Relaxed crystal structures

CaAl2Sb2O7 (R32), relaxed in HSEsol:
{"group": "R32", "cell": {"a": 5.23, "c": 22.527}, "sites": [["Ca", "3a", 0, 0, 0], ["Al", "6c", 0, 0, 0.4238], ["Sb", "6c", 0, 0, 0.2219], ["O", "3b", 0, 0, 0.5], ["O", "18f", -0.0016, 0.6311, 0.0655]]}
